Relaxed crystal structures

Pd2AgAuH2 (Cmmm), relaxed in r2SCAN:
{"group": "Cmmm", "cell": {"a": 5.665, "b": 8.716, "c": 2.827}, "sites": [["Pd", "4e", 0.25, 0.25, 0], ["Ag", "2c", 0.5, 0, 0.5], ["Au", "2d", 0, 0, 0.5], ["H", "4j", 0, 0.2431, 0.5]]}

Pd2AgH3 (Immm), relaxed in r2SCAN:
{"group": "Immm", "cell": {"a": 2.922, "b": 9.308, "c": 4.089}, "sites": [["Ag", "2a", 0, 0, 0], ["Pd", "4g", 0, 0.3387, 0], ["H", "2c", 0, 0, 0.5], ["H", "4h", 0, 0.2765, 0.5]]}

KAgH3 (Pm-3m), relaxed in r2SCAN:
{"group": "Pm-3m", "cell": {"a": 3.898}, "sites": [["K", "1a", 0, 0, 0], ["Ag", "1b", 0.5, 0.5, 0.5], ["H", "3c", 0, 0.5, 0.5]]}

Li2AgH2 (I4/mmm), relaxed in r2SCAN:
{"group": "I4/mmm", "cell": {"a": 2.86, "c": 12.195}, "sites": [["Ag", "2a", 0, 0, 0], ["H", "4e", 0, 0, 0.1649], ["Li", "4e", 0, 0, 0.3362]]}

PdAgBe4 (F-43m), relaxed in PBEsol:
{"group": "F-43m", "cell": {"a": 6.254}, "sites": [["Ag", "4a", 0, 0, 0], ["Pd", "4c", 0.25, 0.25, 0.25], ["Be", "16e", 0.6247, 0.6247, 0.6247]]}

PdAgH2 (R-3m), relaxed in r2SCAN:
{"group": "R-3m", "cell": {"a": 2.995, "c": 15.63}, "sites": [["Ag", "3a", 0, 0, 0], ["Pd", "3b", 0, 0, 0.5], ["H", "6c", 0, 0, 0.1199]]}

PdAgH2 (R-3m), relaxed in PBEsol:
{"group": "R-3m", "cell": {"a": 2.967, "c": 15.457}, "sites": [["Ag", "3a", 0, 0, 0], ["Pd", "3b", 0, 0, 0.5], ["H", "6c", 0, 0, 0.12]]}

PdAgH2 (R-3m), no spin, relaxed in r2SCAN:
{"group": "R-3m", "cell": {"a": 2.995, "c": 15.629}, "sites": [["Ag", "3a", 0, 0, 0], ["Pd", "3b", 0, 0, 0.5], ["H", "6c", 0, 0, 0.1199]]}

AcAgH3 (Pm-3m), relaxed in r2SCAN:
{"group": "Pm-3m", "cell": {"a": 4.043}, "sites": [["Ac", "1a", 0, 0, 0], ["Ag", "1b", 0.5, 0.5, 0.5], ["H", "3c", 0, 0.5, 0.5]]}

LiPdAgH3 (P3m1), relaxed in r2SCAN:
{"group": "P3m1", "cell": {"a": 2.964, "c": 7.179}, "sites": [["Pd", "1a", 0, 0, 0], ["Ag", "1b", "1/3", "2/3", 0.3517], ["Li", "1c", "2/3", "1/3", 0.6895], ["H", "1c", "2/3", "1/3", 0.1065], ["H", "1a", 0, 0, 0.5209], ["H", "1b", "1/3", "2/3", 0.8652]]}

Pd2CuAgH2 (Cmmm), relaxed in r2SCAN:
{"group": "Cmmm", "cell": {"a": 5.58, "b": 8.235, "c": 2.801}, "sites": [["Pd", "4e", 0.25, 0.25, 0], ["Ag", "2c", 0.5, 0, 0.5], ["Cu", "2d", 0, 0, 0.5], ["H", "4j", 0, 0.216, 0.5]]}
